Relaxed surfaces of Ti4C3Sn (P63/mmc)

Miller indices refer to the conventional cell with roughly a = 3.1 Å, c = 23.4 Å. A slab's termination, or an adsorbate's site, needn't be the most stable one. Unless it was free, the lattice is the bulk crystal's, which may come from another functional.

A (0001) slab (6 C, 2 Sn and 8 Ti atoms), relaxed in PBEsol with the first 9 atoms held:
16
Lattice="3.0993 0 0 -1.5497 2.6841 0 0 0 35.8214" pbc="T T F"
Ti 0 1.789 12.059
C 1.55 0.895 13.378
Ti 0 0 14.415
Sn 0 1.789 16.745
Ti 0 0 19.076
C 1.55 0.895 20.113
Ti 0 1.789 21.432
C 0 0 22.608
Ti 1.55 0.895 23.785
Ti 0 0 7.372
C 0 1.789 8.345
Ti 1.55 0.895 9.712
C 0 0 10.877
C 0 1.789 25.112
Ti 0 0 26.142
Sn 1.55 0.895 28.643

A (10-10) slab (24 C, 8 Sn and 32 Ti atoms), relaxed in PBEsol with the first 40 atoms held:
64
Lattice="3.0993 0 0 0 23.4519 0 0 0 29.9098" pbc="T T F"
Ti 1.55 1.176 11.823
Ti 1.55 10.55 11.823
C 1.55 14.221 11.823
C 1.55 20.957 11.823
C 0 2.495 12.718
C 0 9.231 12.718
Ti 0 12.902 12.718
Sn 0 17.589 12.718
Ti 0 22.276 12.718
C 1.55 0 13.613
Ti 1.55 3.532 13.613
Ti 1.55 8.194 13.613
C 1.55 11.726 13.613
Ti 1.55 15.258 13.613
Ti 1.55 19.919 13.613
Ti 0 1.176 14.508
Sn 0 5.863 14.508
Ti 0 10.55 14.508
C 0 14.221 14.508
C 0 20.957 14.508
C 1.55 2.495 15.402
C 1.55 9.231 15.402
Ti 1.55 12.902 15.402
Sn 1.55 17.589 15.402
Ti 1.55 22.276 15.402
C 0 0 16.297
Ti 0 3.532 16.297
Ti 0 8.194 16.297
C 0 11.726 16.297
Ti 0 15.258 16.297
Ti 0 19.919 16.297
Ti 1.55 1.176 17.192
Sn 1.55 5.863 17.192
Ti 1.55 10.55 17.192
C 1.55 14.221 17.192
C 1.55 20.957 17.192
C 0 2.495 18.086
C 0 9.231 18.086
Ti 0 12.902 18.086
Ti 0 22.276 18.086
Sn 0 17.589 7.18
Ti 1.55 15.258 8.386
Ti 1.55 19.919 8.386
C 0 14.166 9.109
C 0 21.012 9.109
Sn 1.55 17.589 9.95
Ti 1.55 12.954 10.164
Ti 1.55 22.224 10.164
C 0 0.049 10.888
C 0 11.677 10.888
Ti 0 15.286 10.944
Ti 0 19.892 10.944
Ti 1.55 3.56 18.966
Ti 1.55 8.166 18.966
C 1.55 11.775 19.022
C 1.55 23.403 19.022
Ti 0 1.228 19.746
Ti 0 10.498 19.746
Sn 0 5.863 19.959
C 1.55 2.44 20.801
C 1.55 9.286 20.801
Ti 0 3.532 21.524
Ti 0 8.193 21.524
Sn 1.55 5.863 22.73

A (10-11) slab (24 C, 8 Sn and 32 Ti atoms), relaxed in PBEsol with the first 39 atoms held:
64
Lattice="3.0993 0 0 1.5497 23.605 0 0 0 29.9906" pbc="T T F"
C 3.099 11.039 11.752
Ti 1.55 21.622 12.062
Ti 3.099 14.549 12.153
C 3.099 1.665 12.48
Ti 1.55 9.769 12.507
Ti 3.099 19.18 12.683
C 1.55 13.417 12.924
C 3.099 22.689 13.085
C 3.099 8.357 13.246
Ti 1.55 2.594 13.487
Ti 3.099 12.005 13.663
C 1.55 20.109 13.69
Ti 1.55 7.225 14.017
Ti 3.099 0.151 14.108
Sn 3.099 16.661 14.196
C 1.55 10.734 14.418
Sn 3.099 4.808 14.641
Ti 3.099 21.317 14.729
Ti 1.55 14.244 14.82
C 1.55 1.36 15.147
Ti 3.099 9.464 15.173
Ti 1.55 18.875 15.35
C 3.099 13.112 15.591
C 1.55 22.384 15.752
C 1.55 8.052 15.912
Ti 3.099 2.289 16.153
Ti 1.55 11.7 16.33
C 3.099 19.803 16.357
Ti 3.099 6.92 16.683
Ti 3.099 23.451 16.774
Sn 1.55 16.356 16.863
C 3.099 10.429 17.085
Sn 1.55 4.502 17.307
Ti 1.55 21.012 17.396
Ti 3.099 13.939 17.487
C 3.099 1.055 17.813
Ti 1.55 9.159 17.84
C 1.55 12.806 18.258
C 3.099 22.079 18.418
Ti 3.099 19.849 7.601
C 1.55 20.845 8.353
Sn 3.099 17.177 8.468
Ti 1.55 14.812 9.603
Ti 3.099 21.918 9.572
Ti 1.55 19.472 10.014
C 3.099 13.659 10.201
C 1.55 23.063 10.433
C 3.099 20.435 11.04
Ti 1.55 12.347 11.137
Sn 1.55 16.984 11.404
Ti 1.55 0.443 11.543
C 3.099 7.776 18.568
Ti 1.55 2.025 18.806
Ti 3.099 11.393 18.898
Ti 1.55 6.609 19.326
Ti 1.55 23.232 19.314
C 1.55 10.177 19.759
Sn 3.099 4.206 20.054
Ti 3.099 8.85 20.356
C 1.55 0.706 20.503
Ti 3.099 1.712 21.342
C 1.55 7.52 21.273
Ti 3.099 6.354 21.866
Sn 1.55 3.897 22.808

A (10-12) slab (24 C, 8 Sn and 32 Ti atoms), relaxed in PBEsol with the first 38 atoms held:
64
Lattice="3.0993 0 0 0 24.0584 0 0 0 29.3585" pbc="T T F"
Ti 0 13.676 11.543
C 0 7.401 11.942
Ti 0 23.209 11.889
C 1.55 12.465 12.183
Ti 1.55 20.716 12.236
Ti 1.55 6.19 12.583
Ti 0 18.219 12.583
Ti 0 10.98 12.761
Sn 0 3.719 12.935
C 1.55 0.236 13.056
C 1.55 9.634 13.371
C 0 21.663 13.371
C 1.55 19.031 13.686
Sn 0 15.548 13.807
Ti 0 8.287 13.981
Ti 0 1.048 14.159
Ti 1.55 13.077 14.159
Ti 1.55 22.61 14.506
C 1.55 6.802 14.559
C 0 11.866 14.8
Ti 0 20.117 14.853
Ti 0 5.591 15.199
Ti 1.55 17.621 15.199
Ti 1.55 10.381 15.378
Sn 1.55 3.12 15.551
C 0 23.696 15.672
C 0 9.035 15.987
C 1.55 21.064 15.987
C 0 18.432 16.303
Sn 1.55 14.95 16.424
Ti 1.55 7.688 16.597
Ti 1.55 0.449 16.776
Ti 0 12.478 16.776
Ti 0 22.011 17.122
C 0 6.203 17.175
C 1.55 11.267 17.416
Ti 1.55 19.518 17.469
Ti 1.55 4.992 17.816
Ti 0 19.409 7.596
Sn 0 16.664 8.168
C 1.55 20.321 8.448
Ti 1.55 14.191 9.04
C 0 12.981 9.51
Ti 0 21.254 9.767
Ti 1.55 18.789 9.964
Ti 1.55 11.559 10.294
C 0 10.182 10.743
C 1.55 22.328 10.732
Sn 1.55 16.169 11.065
C 0 19.641 11.086
Ti 1.55 8.875 11.466
Ti 0 9.794 17.893
Sn 0 2.5 18.293
C 1.55 23.086 18.272
C 1.55 8.486 18.616
C 0 20.398 18.626
Ti 0 7.109 19.064
Ti 0 23.938 19.395
Ti 1.55 21.473 19.592
C 1.55 5.687 19.849
Ti 0 4.477 20.318
C 0 22.406 20.911
Sn 1.55 2.005 21.191
Ti 1.55 23.318 21.763
